Relaxed structures from a DFT study of a Ga vacancy near the interface of Al2O3 on GaN(0001)

They can include metastable forms and reference structures, such as a clean host or a free molecule. Learned potentials proposed many of the starting structures, and made any amorphous part.

A periodic cell (Al52Ga74H4N75O79, charge +2, net moment 1 μB), relaxed in r2SCAN:
284
Lattice="11.4785 0 0 -0.4415 11.47 0 -0.3313 -0.3754 23.6772" pbc="T T T"
N 2.496 4.006 0.036
N 0.796 10.117 0.038
N 8.703 2.503 0.118
N 10.9 4.801 0.098
N 6.513 0.195 0.239
N 0.314 1.722 0.187
N 1.652 7.064 0.234
N 7.016 8.622 0.161
N 3.903 9.321 0.193
N 10.055 7.879 0.305
N 9.162 10.927 0.286
N 7.704 5.801 0.496
Ga 5.11 1.487 0.684
Ga 2.148 2.203 0.695
Ga 4.249 4.598 0.71
N 6.8 6.475 0.678
Ga 2.554 10.617 0.748
Ga 10.459 3.021 0.793
Ga 7.244 3.531 0.803
Ga 1.221 5.237 0.772
Ga 3.487 7.498 0.78
Ga 0.371 8.411 0.844
Ga 5.673 9.799 0.832
Ga 10.969 11.367 0.803
Ga 8.285 0.715 0.86
Ga 9.833 6.125 0.935
Ga 8.676 9.122 0.915
N 5.178 1.474 2.663
N 2.112 2.218 2.662
N 10.494 2.989 2.73
N 7.393 3.742 2.707
N 4.3 4.535 2.673
N 1.215 5.273 2.716
N 3.439 7.559 2.718
N 2.545 10.631 2.705
N 10.959 11.394 2.741
N 8.282 0.71 2.78
N 9.627 6.035 2.804
N 0.354 8.346 2.77
N 8.736 9.119 2.829
N 5.646 9.879 2.766
N 6.533 6.813 3.056
Ga 3.425 0.947 3.349
Ga 6.496 0.209 3.379
Ga 0.36 1.709 3.37
Ga 8.738 2.478 3.412
Ga 5.603 3.241 3.355
Ga 2.541 3.99 3.352
Ga 10.965 4.741 3.432
Ga 7.874 5.487 3.433
Ga 4.715 6.283 3.402
Ga 1.668 7.052 3.39
Ga 10.067 7.853 3.447
Ga 6.971 8.655 3.448
Ga 3.871 9.363 3.367
Ga 0.801 10.132 3.414
Ga 9.19 10.914 3.42
N 6.514 0.196 5.32
N 3.422 0.945 5.299
N 0.346 1.704 5.318
N 8.737 2.478 5.345
N 5.637 3.24 5.295
N 2.542 3.994 5.305
N 4.749 6.298 5.34
N 1.664 7.049 5.331
N 3.865 9.36 5.314
N 0.782 10.114 5.347
N 10.947 4.756 5.359
N 7.86 5.516 5.355
N 10.063 7.82 5.37
N 6.971 8.613 5.382
N 9.185 10.896 5.356
Ga -0.086 -0.074 6.008
Ga 8.283 0.685 5.987
Ga 5.18 1.456 5.96
Ga 2.103 2.209 5.979
Ga 10.511 2.966 6.004
Ga 7.4 3.735 5.987
Ga 4.307 4.504 5.951
Ga 1.234 5.27 6.003
Ga 9.624 6.034 6.006
Ga 6.53 6.812 5.975
Ga 3.423 7.583 5.972
Ga 0.354 8.332 6.007
Ga 8.752 9.113 6.012
Ga 5.623 9.888 5.981
Ga 2.544 10.635 5.98
N 8.289 0.672 7.929
N 5.173 1.455 7.897
N 2.094 2.203 7.931
N 10.516 2.956 7.948
N 7.408 3.741 7.921
N 4.314 4.514 7.88
N 9.608 6.025 7.937
N 6.541 6.821 7.907
N 3.424 7.579 7.908
N 0.349 8.315 7.949
N 8.765 9.099 7.946
N 5.628 9.89 7.918
N 2.53 10.629 7.92
N -0.077 -0.095 7.952
N 1.219 5.264 7.96
Ga 5.628 3.232 8.524
Ga 2.57 3.98 8.547
Ga 4.767 6.306 8.501
Ga 6.975 8.625 8.536
Ga 6.507 0.211 8.576
Ga 3.42 0.93 8.581
Ga 0.345 1.668 8.632
Ga 8.737 2.453 8.559
Ga 10.907 4.75 8.594
Ga 7.84 5.533 8.576
Ga 1.678 7.059 8.59
Ga 10.067 7.795 8.604
Ga 3.86 9.37 8.553
Ga 0.788 10.088 8.625
Ga 9.195 10.888 8.603
N 5.624 3.246 10.447
N 4.78 6.323 10.418
N 6.481 0.26 10.521
N 3.394 0.915 10.529
N 8.742 2.454 10.487
N 2.603 3.973 10.497
N 7.811 5.534 10.531
N 10.066 7.757 10.548
N 6.985 8.671 10.463
N 3.853 9.378 10.484
N 9.214 10.892 10.545
N 0.337 1.629 10.613
N 10.879 4.744 10.56
N 1.701 7.029 10.565
N 0.794 10.019 10.583
Ga 1.23 5.213 11.002
Ga 10.48 2.926 11.145
Ga 7.391 3.717 11.051
Ga 4.375 4.559 11.07
Ga 6.509 6.871 11.083
Ga 3.491 7.593 11.092
Ga 8.772 9.114 11.106
Ga 5.629 9.93 11.073
Ga 8.277 0.676 11.195
Ga 5.124 1.517 11.179
Ga 2.114 2.204 11.165
Ga 2.532 10.605 11.211
Ga 9.538 6.021 11.275
Ga 0.339 8.235 11.255
Ga -0.51 11.27 11.318
H 8.315 0.632 12.729
O 1.136 5.009 12.829
O 6.583 7.383 12.849
O 7.314 3.329 12.863
O 4.809 4.785 12.907
O 3.9 7.525 12.891
O 9.078 8.969 12.934
O 5.331 10.021 12.885
O 4.706 1.944 12.967
O 1.827 2.407 12.994
O 10.419 2.989 13.082
O 9.044 6.136 13.131
O -0.247 10.707 13.119
O 2.549 10.808 13.088
O 0.23 7.837 13.15
Al 5.613 3.297 13.729
Al 8.146 7.672 13.663
Al 0.556 3.558 13.77
Al 5.304 8.413 13.805
Al 8.744 2.88 13.87
Al 4.071 6.078 13.897
Al 0.878 6.374 13.911
Al 4.149 10.917 13.955
Al 10.578 9.189 14.078
Al 1.146 11.079 14.33
Al 2.926 2.324 14.395
O 2.468 6.184 14.736
O 8.693 1.326 14.775
O -0.241 5.243 14.826
O 4.125 3.561 14.948
Al 9.386 5.735 14.889
O 6.971 8.63 14.855
O 5.572 0.468 15.01
O 4.264 9.435 14.979
O 8.97 4.035 15.138
O 5.08 6.862 15.091
O 9.649 7.629 15.098
O 3.112 0.692 15.183
O 6.669 2.951 15.196
O 0.722 9.544 15.232
O 9.464 10.257 15.241
O 0.484 0.732 15.252
O 1.432 3.101 15.306
Al 10.199 0.513 15.388
Al 7.053 1.169 15.59
O 7.559 5.965 15.686
Al 7.97 9.653 15.93
Al 6.511 7.336 16.128
Al 7.453 4.224 16.21
Al 4.528 0.84 16.492
Al 2.502 6.531 16.461
Al 0.69 2.03 16.627
Al -0.048 5.165 16.611
O 7.252 11.088 16.566
Al 4.253 3.94 16.651
Al 4.119 9.191 16.666
O 10.373 1.562 16.813
O 0.783 6.698 16.788
O 9.806 5.836 16.936
O 2.682 8.219 16.883
Al 0.971 8.916 16.866
Al 9.601 7.625 16.993
O 7.969 8.296 17.091
O 6.158 1.449 17.215
O 5.852 4.507 17.225
O 3.803 2.355 17.278
O 3.154 5.181 17.4
O 5.367 8.088 17.376
O 10.745 8.895 17.441
O 0.185 3.682 17.511
O 4.003 10.766 17.491
O 8.492 3.826 17.717
Al 9.473 2.427 18.01
Al 7.113 0.329 18.077
O 1.532 1.439 18.177
O 1.535 9.805 18.471
Al 9.086 5.366 18.581
O 8.469 1.153 18.751
Al 3.228 2.285 18.94
Al 5.802 4.632 18.981
O 9.65 7.175 18.999
Al 5.069 7.673 19.066
Al 10.282 9.353 19.091
Al 1.54 -0.05 19.191
O 5.913 10.752 19.275
O -0.638 11.063 19.288
Al 0.295 3.48 19.363
Al 2.913 5.326 19.375
O 4.632 5.999 19.353
O 8.689 10.115 19.407
Al 4.097 10.633 19.385
O 10.51 2.238 19.467
O 2.141 3.671 19.461
O 10.641 4.939 19.503
O 7.438 5.245 19.487
O 1.622 6.62 19.457
O 3.745 8.785 19.498
O 3.401 0.586 19.621
Al 9.848 0.52 19.692
O 4.811 3.316 19.67
Al 1.919 8.431 19.658
Al -0.25 6.674 19.829
Al 7.117 9.639 19.885
O 6.47 8.049 20.015
O 0.07 8.505 20.086
O 1.574 -0.297 21.131
Al 7.559 5.176 21.233
O 6.686 2.09 21.344
O 0.478 3.617 21.321
O 3.072 5.143 21.328
O 9.294 0.666 21.426
O 3.973 10.598 21.352
Al 5.211 2.971 21.511
O 2.008 8.62 21.485
O 3.419 2.284 21.561
O 8.834 3.946 21.602
O 10.756 6.338 21.573
Al 3.164 0.446 21.664
O 5.863 4.826 21.702
O 7.247 9.729 21.651
Al 2.209 3.633 21.797
O 7.992 6.811 21.804
O 10.009 9.261 21.779
Al 0.461 9.588 21.77
Al 8.29 2.153 21.902
Al 10.551 4.547 21.863
O 4.817 7.563 21.863
Al 6.614 8.042 21.96
Al 3.645 8.967 22.005
Al 4.45 5.857 22.138
Al 8.75 10.49 22.144
Al 9.601 7.533 22.156
H -0.042 1.327 22.843
H 6.212 -0.224 22.895
H 1.313 6.73 22.891
N 3.077 0.511 23.646
N 5.216 2.934 23.668

A periodic cell (Al52Ga74H4N75O79, charge +3), relaxed in r2SCAN:
284
Lattice="11.4785 0 0 -0.4415 11.47 0 -0.3313 -0.3754 23.6772" pbc="T T T"
N 0.792 10.12 0.042
N 8.724 2.504 0.112
N 2.524 4.037 0.069
N 10.928 4.82 0.118
N 6.547 0.177 0.233
N 0.314 1.724 0.181
N 1.693 7.08 0.233
N 7.005 8.608 0.172
N 3.913 9.421 0.183
N 10.044 7.861 0.297
N 9.164 10.912 0.293
N 7.705 5.747 0.43
N 6.747 6.372 0.621
Ga 5.152 1.421 0.694
Ga 2.118 2.183 0.715
Ga 10.468 3.035 0.802
Ga 7.292 3.552 0.818
Ga 1.226 5.263 0.819
Ga 2.524 10.695 0.759
Ga 10.954 11.367 0.817
Ga 8.309 0.721 0.872
Ga 4.236 4.181 0.869
Ga 9.772 6.107 0.947
Ga 0.316 8.425 0.856
Ga 8.662 9.102 0.933
Ga 5.71 9.798 0.864
Ga 3.251 7.869 0.954
N 5.191 1.473 2.664
N 2.118 2.231 2.668
N 10.507 2.997 2.732
N 7.406 3.747 2.713
N 4.308 4.523 2.709
N 1.224 5.287 2.742
N 2.549 10.645 2.709
N 10.964 11.4 2.746
N 8.296 0.719 2.785
N 9.631 6.04 2.816
N 6.546 6.817 2.847
N 3.436 7.59 2.773
N 0.363 8.351 2.773
N 8.74 9.119 2.836
N 5.656 9.882 2.781
Ga 6.521 0.203 3.397
Ga 3.435 0.961 3.37
Ga 0.359 1.714 3.388
Ga 8.75 2.492 3.423
Ga 5.649 3.227 3.397
Ga 2.529 4.001 3.402
Ga 10.952 4.753 3.448
Ga 7.826 5.553 3.414
Ga 4.816 6.32 3.372
Ga 1.655 7.055 3.444
Ga 6.964 8.575 3.43
Ga 3.897 9.413 3.428
Ga 0.803 10.141 3.43
Ga 9.189 10.907 3.431
Ga 10.063 7.853 3.457
N 6.524 0.204 5.329
N 3.431 0.954 5.308
N 0.357 1.71 5.326
N 8.751 2.485 5.348
N 5.647 3.244 5.314
N 2.546 4 5.328
N 7.867 5.523 5.346
N 4.748 6.304 5.318
N 3.873 9.376 5.345
N 10.956 4.762 5.37
N 1.667 7.058 5.359
N 10.073 7.827 5.375
N 6.978 8.619 5.375
N 0.792 10.123 5.356
N 9.195 10.903 5.361
Ga -0.08 -0.067 6.019
Ga 8.296 0.694 5.992
Ga 5.191 1.459 5.978
Ga 2.111 2.214 5.999
Ga 10.52 2.973 6.016
Ga 7.419 3.753 5.988
Ga 4.318 4.524 5.956
Ga 1.234 5.276 6.027
Ga 9.62 6.04 6.004
Ga 6.535 6.817 5.957
Ga 3.439 7.582 5.981
Ga 0.353 8.344 6.025
Ga 8.749 9.116 6.009
Ga 5.649 9.889 5.991
Ga 2.549 10.648 6.003
N 8.302 0.681 7.928
N 5.182 1.461 7.908
N 2.105 2.211 7.942
N 7.421 3.747 7.918
N 4.32 4.521 7.882
N 9.618 6.034 7.936
N 6.546 6.824 7.897
N 3.433 7.588 7.913
N 8.776 9.107 7.944
N 5.638 9.896 7.924
N 2.539 10.643 7.936
N -0.066 -0.083 7.961
N 10.529 2.961 7.957
N 1.229 5.271 7.976
N 0.358 8.328 7.959
Ga 5.642 3.243 8.521
Ga 4.777 6.313 8.499
Ga 6.986 8.624 8.525
Ga 6.523 0.214 8.572
Ga 3.429 0.944 8.6
Ga 0.361 1.678 8.647
Ga 8.745 2.462 8.558
Ga 2.582 3.984 8.559
Ga 10.912 4.759 8.595
Ga 7.847 5.54 8.566
Ga 1.687 7.071 8.594
Ga 10.074 7.803 8.602
Ga 3.87 9.378 8.558
Ga 0.798 10.099 8.634
Ga 9.203 10.895 8.599
N 5.639 3.258 10.439
N 4.785 6.328 10.415
N 6.505 0.256 10.512
N 3.406 0.935 10.547
N 8.748 2.464 10.485
N 2.61 3.977 10.512
N 7.821 5.54 10.52
N 10.079 7.767 10.547
N 6.999 8.668 10.453
N 3.861 9.387 10.493
N 9.224 10.902 10.54
N 0.359 1.644 10.634
N 10.887 4.753 10.559
N 1.705 7.04 10.567
N 0.809 10.034 10.591
Ga 1.237 5.224 10.993
Ga 10.486 2.935 11.131
Ga 7.4 3.729 11.05
Ga 4.385 4.564 11.064
Ga 6.517 6.871 11.066
Ga 3.497 7.596 11.087
Ga 8.78 9.122 11.091
Ga 5.648 9.927 11.053
Ga 8.291 0.685 11.187
Ga 5.16 1.519 11.164
Ga 2.133 2.22 11.216
Ga 2.545 10.625 11.214
Ga 9.544 6.029 11.258
Ga 0.349 8.252 11.25
Ga -0.505 11.284 11.308
H 8.343 0.67 12.724
O 1.136 5.031 12.823
O 6.579 7.374 12.835
O 4.823 1.885 12.947
O 7.323 3.364 12.873
O 4.787 4.767 12.907
O 3.884 7.503 12.89
O 9.074 8.978 12.924
O 5.365 9.993 12.871
O 1.819 2.454 13.065
O 10.405 2.996 13.066
O 9.037 6.143 13.111
O -0.247 10.722 13.107
O 2.567 10.865 13.103
O 0.238 7.877 13.162
Al 8.142 7.676 13.635
Al 5.607 3.286 13.706
Al 8.744 2.865 13.845
Al 0.5 3.607 13.766
Al 5.296 8.378 13.783
Al 4.037 6.054 13.901
Al 0.86 6.393 13.896
Al 4.196 10.898 13.897
Al 10.572 9.209 14.052
Al 1.138 11.158 14.3
Al 2.794 2.41 14.55
O 8.652 1.33 14.785
O -0.281 5.249 14.778
O 2.431 6.202 14.756
O 6.966 8.61 14.847
Al 9.362 5.73 14.859
O 4.24 9.414 14.942
O 5.515 0.448 15.028
O 4.072 3.603 14.953
O 8.991 4.004 15.137
O 5.075 6.836 15.074
O 9.67 7.618 15.084
O 0.407 0.805 15.173
O 6.619 2.953 15.215
O 0.736 9.659 15.246
O 9.451 10.227 15.235
O 3.001 0.778 15.269
Al 10.14 0.483 15.371
O 1.304 3.191 15.397
Al 7.007 1.161 15.592
O 7.556 5.935 15.634
Al 7.955 9.629 15.934
Al 6.513 7.302 16.087
Al 7.482 4.203 16.194
Al 4.48 0.827 16.485
Al 2.426 6.493 16.489
Al 0.596 1.949 16.635
Al 4.313 3.956 16.648
Al -0.116 4.977 16.555
Al 4.059 9.159 16.618
O 7.231 11.071 16.558
O 10.329 1.358 16.892
O 9.78 5.801 16.912
O 2.575 8.213 16.873
Al 0.998 9.158 16.894
O 0.796 6.354 16.978
Al 9.641 7.599 16.955
O 7.985 8.253 17.077
O 6.12 1.421 17.225
O 5.894 4.534 17.237
O 3.804 2.385 17.263
O 5.33 8.062 17.326
O 3.27 5.231 17.437
O 10.805 8.86 17.436
O -0.084 3.509 17.537
O 3.948 10.733 17.466
O 8.483 3.791 17.724
Al 9.536 2.423 18.017
Al 7.119 0.327 18.075
O 1.519 1.404 18.155
O 1.565 9.868 18.51
Al 9.105 5.353 18.558
O 8.452 1.168 18.772
Al 3.168 2.269 18.884
Al 5.902 4.542 18.976
O 9.68 7.184 18.983
Al 5.08 7.719 19.008
Al 10.254 9.292 19.087
Al 1.499 -0.032 19.24
Al 2.836 5.291 19.267
O 5.889 10.73 19.251
O -0.658 11.013 19.309
Al 0.246 3.449 19.399
O 2.082 3.663 19.355
O 8.662 10.085 19.376
Al 4.068 10.639 19.352
O 10.506 2.184 19.543
O 10.646 4.93 19.509
O 7.481 5.24 19.497
O 4.659 6.023 19.481
O 1.653 6.629 19.493
O 3.738 8.772 19.487
O 3.391 0.613 19.627
Al 9.817 0.478 19.685
O 4.8 3.333 19.663
Al 1.912 8.437 19.662
Al -0.226 6.661 19.802
Al 7.096 9.634 19.892
O 6.442 8.038 20.018
O 0.085 8.5 20.078
O 1.564 -0.272 21.15
O 6.708 2.096 21.329
O 0.519 3.629 21.341
O 3.068 5.123 21.296
Al 7.625 5.162 21.25
Al 4.589 5.92 21.313
O 3.963 10.605 21.331
O 9.28 0.629 21.43
Al 5.224 2.952 21.501
O 2.008 8.637 21.491
O 3.425 2.306 21.573
O 8.88 3.931 21.613
O 5.904 4.797 21.623
O 10.78 6.34 21.565
Al 3.168 0.463 21.652
O 7.242 9.715 21.652
Al 2.235 3.646 21.842
O 8.003 6.82 21.786
O 10.013 9.253 21.77
Al 0.449 9.596 21.765
Al 8.315 2.136 21.892
Al 10.585 4.556 21.889
O 4.797 7.547 21.901
Al 6.62 8.037 22.002
Al 3.646 8.982 21.995
Al 9.614 7.524 22.148
Al 8.746 10.471 22.157
H -0.043 1.322 22.837
H 6.25 -0.249 22.889
H 1.379 6.774 22.891
N 3.084 0.546 23.642
N 5.266 2.884 23.652

A periodic cell (Al52Ga74H4N75O79, charge +4, net moment 1 μB), relaxed in r2SCAN:
284
Lattice="11.4785 0 0 -0.4415 11.47 0 -0.3313 -0.3754 23.6772" pbc="T T T"
N 0.797 10.096 0.021
N 8.711 2.481 0.122
N 2.515 3.988 0.054
N 10.923 4.778 0.129
N 10.019 7.854 0.119
N 6.543 0.197 0.209
N 0.309 1.717 0.163
N 4.667 6.229 0.205
N 3.926 9.356 0.176
N 9.143 10.903 0.22
N 1.696 7.058 0.254
N 7.524 5.722 0.491
N 6.862 6.634 0.566
Ga 5.088 1.514 0.689
Ga 2.14 2.202 0.697
Ga 2.513 10.637 0.74
Ga 10.462 3.014 0.806
Ga 7.242 3.498 0.811
Ga 4.281 4.479 0.784
Ga 1.261 5.23 0.796
Ga 0.389 8.364 0.775
Ga 10.997 11.383 0.762
Ga 8.31 0.719 0.861
Ga 9.873 6.137 0.907
Ga 3.507 7.554 0.851
Ga 9.059 9.194 0.983
Ga 5.396 10.107 0.987
N 5.179 1.442 2.663
N 2.101 2.195 2.66
N 10.492 2.971 2.732
N 7.387 3.726 2.707
N 4.286 4.479 2.733
N 1.217 5.259 2.731
N 0.32 8.328 2.718
N 2.539 10.615 2.695
N 10.94 11.375 2.701
N 8.282 0.696 2.769
N 9.618 6.029 2.767
N 3.415 7.573 2.772
N 8.727 9.1 2.801
N 5.641 9.876 2.799
N 6.512 6.798 3.035
Ga 6.512 0.234 3.429
Ga 3.413 0.934 3.361
Ga 0.355 1.692 3.374
Ga 8.74 2.477 3.419
Ga 5.599 3.218 3.388
Ga 2.527 3.963 3.384
Ga 10.961 4.729 3.428
Ga 7.864 5.477 3.419
Ga 4.689 6.256 3.393
Ga 1.647 7.043 3.399
Ga 6.962 8.617 3.448
Ga 3.824 9.342 3.432
Ga 0.782 10.11 3.395
Ga 9.187 10.926 3.439
Ga 10.075 7.809 3.465
N 6.513 0.188 5.338
N 3.414 0.933 5.301
N 0.339 1.687 5.313
N 8.733 2.466 5.34
N 5.634 3.221 5.312
N 2.526 3.979 5.324
N 10.934 4.746 5.35
N 7.852 5.507 5.338
N 4.74 6.285 5.333
N 1.646 7.043 5.332
N 3.858 9.357 5.344
N 0.773 10.101 5.325
N 10.053 7.81 5.366
N 6.967 8.607 5.362
N 9.18 10.883 5.35
Ga 11.393 -0.086 6.013
Ga 8.285 0.681 6.001
Ga 5.167 1.445 5.981
Ga 2.093 2.197 5.995
Ga 10.507 2.955 6.005
Ga 7.395 3.724 5.989
Ga 4.297 4.491 5.958
Ga 1.22 5.26 6.009
Ga 9.613 6.018 6.007
Ga 6.518 6.798 5.968
Ga 3.41 7.565 5.98
Ga 0.348 8.325 6.015
Ga 8.744 9.102 6.016
Ga 5.62 9.877 5.995
Ga 2.526 10.632 5.993
N -0.081 -0.102 7.949
N 8.289 0.667 7.926
N 5.165 1.443 7.904
N 2.087 2.194 7.94
N 10.512 2.946 7.945
N 7.402 3.731 7.914
N 4.303 4.504 7.883
N 9.599 6.018 7.931
N 6.53 6.816 7.893
N 3.411 7.569 7.908
N 0.342 8.311 7.947
N 8.757 9.096 7.938
N 5.622 9.881 7.916
N 2.517 10.623 7.923
N 1.208 5.257 7.96
Ga 5.621 3.224 8.525
Ga 4.756 6.297 8.497
Ga 6.968 8.616 8.529
Ga 6.507 0.202 8.57
Ga 3.412 0.921 8.591
Ga 0.34 1.66 8.641
Ga 8.733 2.449 8.56
Ga 2.557 3.974 8.556
Ga 10.9 4.74 8.589
Ga 7.825 5.525 8.561
Ga 1.664 7.048 8.594
Ga 10.06 7.791 8.592
Ga 3.849 9.362 8.55
Ga 0.78 10.081 8.635
Ga 9.192 10.886 8.602
N 5.618 3.239 10.445
N 4.766 6.316 10.411
N 6.981 8.667 10.449
N 6.491 0.25 10.502
N 3.394 0.907 10.534
N 8.735 2.452 10.485
N 2.585 3.97 10.509
N 7.791 5.53 10.507
N 10.06 7.762 10.531
N 3.843 9.373 10.477
N 9.215 10.898 10.539
N 0.334 1.626 10.627
N 10.867 4.738 10.552
N 1.684 7.017 10.568
N 0.786 10.015 10.59
Ga 7.384 3.716 11.045
Ga 1.21 5.206 11.022
Ga 10.468 2.923 11.142
Ga 4.366 4.551 11.058
Ga 6.493 6.87 11.06
Ga 3.475 7.588 11.075
Ga 8.768 9.121 11.078
Ga 5.623 9.928 11.054
Ga 8.274 0.673 11.194
Ga 5.139 1.497 11.161
Ga 2.118 2.194 11.17
Ga 9.522 6.024 11.212
Ga 2.525 10.598 11.218
Ga 0.33 8.23 11.253
Ga -0.514 11.266 11.327
H 8.311 0.64 12.73
O 6.535 7.413 12.822
O 7.323 3.345 12.862
O 4.785 4.75 12.901
O 1.05 5.001 12.859
O 3.866 7.522 12.877
O 9.064 9.006 12.913
O 5.316 10.055 12.86
O 4.791 1.841 12.967
O 1.851 2.409 13.008
O 8.985 6.179 13.05
O 10.41 2.983 13.09
O -0.256 10.7 13.138
O 2.525 10.816 13.092
O 0.216 7.843 13.15
Al 8.095 7.728 13.599
Al 5.613 3.263 13.712
Al 0.555 3.507 13.749
Al 5.246 8.446 13.765
Al 8.736 2.876 13.879
Al 4.061 6.07 13.867
Al 0.853 6.383 13.935
Al 4.149 11.005 13.916
Al 10.569 9.192 14.053
Al 1.143 11.043 14.355
Al 2.877 2.324 14.459
Al 9.352 5.742 14.728
O 2.46 6.165 14.723
O 8.701 1.33 14.792
O 6.953 8.659 14.827
O 4.134 3.52 14.944
O -0.316 5.354 14.905
O 4.221 9.475 14.923
O 5.592 0.469 15.041
O 9.638 7.62 15.03
O 8.989 4.066 15.134
O 5.083 6.845 15.053
O 3.12 0.687 15.19
O 6.696 2.978 15.189
O 0.49 0.729 15.251
O 1.394 3.113 15.32
O 0.665 9.517 15.295
O 9.445 10.236 15.274
Al 10.207 0.497 15.389
Al 7.057 1.204 15.604
O 7.619 6.001 15.684
Al 7.897 9.717 15.917
Al 6.5 7.346 16.061
Al 7.478 4.254 16.204
Al 2.518 6.527 16.444
Al 4.533 0.858 16.486
Al 0.669 2.034 16.63
Al 4.28 3.942 16.639
Al 4.084 9.236 16.601
O 7.239 11.142 16.604
Al -0.139 5.266 16.691
O 10.381 1.542 16.819
O 0.804 6.746 16.793
Al 9.555 7.736 16.807
O 2.705 8.21 16.891
Al 0.938 8.828 16.924
O 7.955 8.358 17.08
O 6.149 1.518 17.226
O 5.882 4.532 17.218
O 3.78 2.364 17.253
O 9.816 6.057 17.286
O 5.354 8.131 17.264
O 3.189 5.191 17.392
O 0.098 3.728 17.53
O 4.021 10.786 17.481
O 10.714 8.752 17.628
O 8.538 3.838 17.707
Al 9.519 2.435 18.011
Al 7.105 0.418 18.099
O 1.512 1.433 18.173
O 1.572 9.79 18.467
Al 9.07 5.279 18.69
O 8.491 1.186 18.766
Al 3.184 2.276 18.899
Al 5.036 7.675 18.904
Al 5.804 4.621 18.977
Al 1.522 -0.08 19.178
O 4.665 6.022 19.346
Al 10.242 9.233 19.308
O 5.911 10.831 19.301
O -0.639 11 19.329
Al 0.301 3.492 19.381
O 2.131 3.676 19.415
Al 2.94 5.305 19.367
Al 4.097 10.67 19.352
O 10.533 2.236 19.487
O 7.451 5.2 19.528
O 1.677 6.622 19.466
O 3.814 8.812 19.497
O 8.678 10.169 19.524
O 3.396 0.597 19.609
O 4.793 3.314 19.634
O 10.643 4.988 19.59
Al 9.867 0.508 19.692
O 6.536 8.046 19.72
Al 2 8.442 19.674
O 9.615 7.404 19.829
Al 7.09 9.688 19.827
Al -0.133 6.68 19.987
O 0.235 8.525 20.174
O 1.613 -0.306 21.134
O 6.72 2.129 21.312
O 0.522 3.58 21.33
Al 7.563 5.011 21.268
O 3.104 5.129 21.292
O 9.261 0.625 21.431
O 4.037 10.648 21.351
Al 5.207 2.954 21.467
Al 6.654 7.826 21.457
O 2.137 8.62 21.515
Al 3.181 0.457 21.645
O 3.44 2.285 21.565
O 8.899 3.89 21.626
O 5.857 4.761 21.649
O -0.535 6.281 21.724
O 10.063 9.293 21.726
O 7.243 9.486 21.669
Al 2.244 3.637 21.823
O 7.92 6.683 21.842
Al 9.61 7.488 21.795
O 4.962 7.608 21.833
Al 0.537 9.572 21.754
Al 8.313 2.116 21.905
Al 10.62 4.518 21.904
Al 3.757 9.009 21.984
Al 4.493 5.863 22.082
Al 8.743 10.419 22.054
H -0.037 1.343 22.818
H 6.168 -0.245 22.865
H 1.381 6.695 22.91
N 3.076 0.507 23.644
N 5.236 2.868 23.666
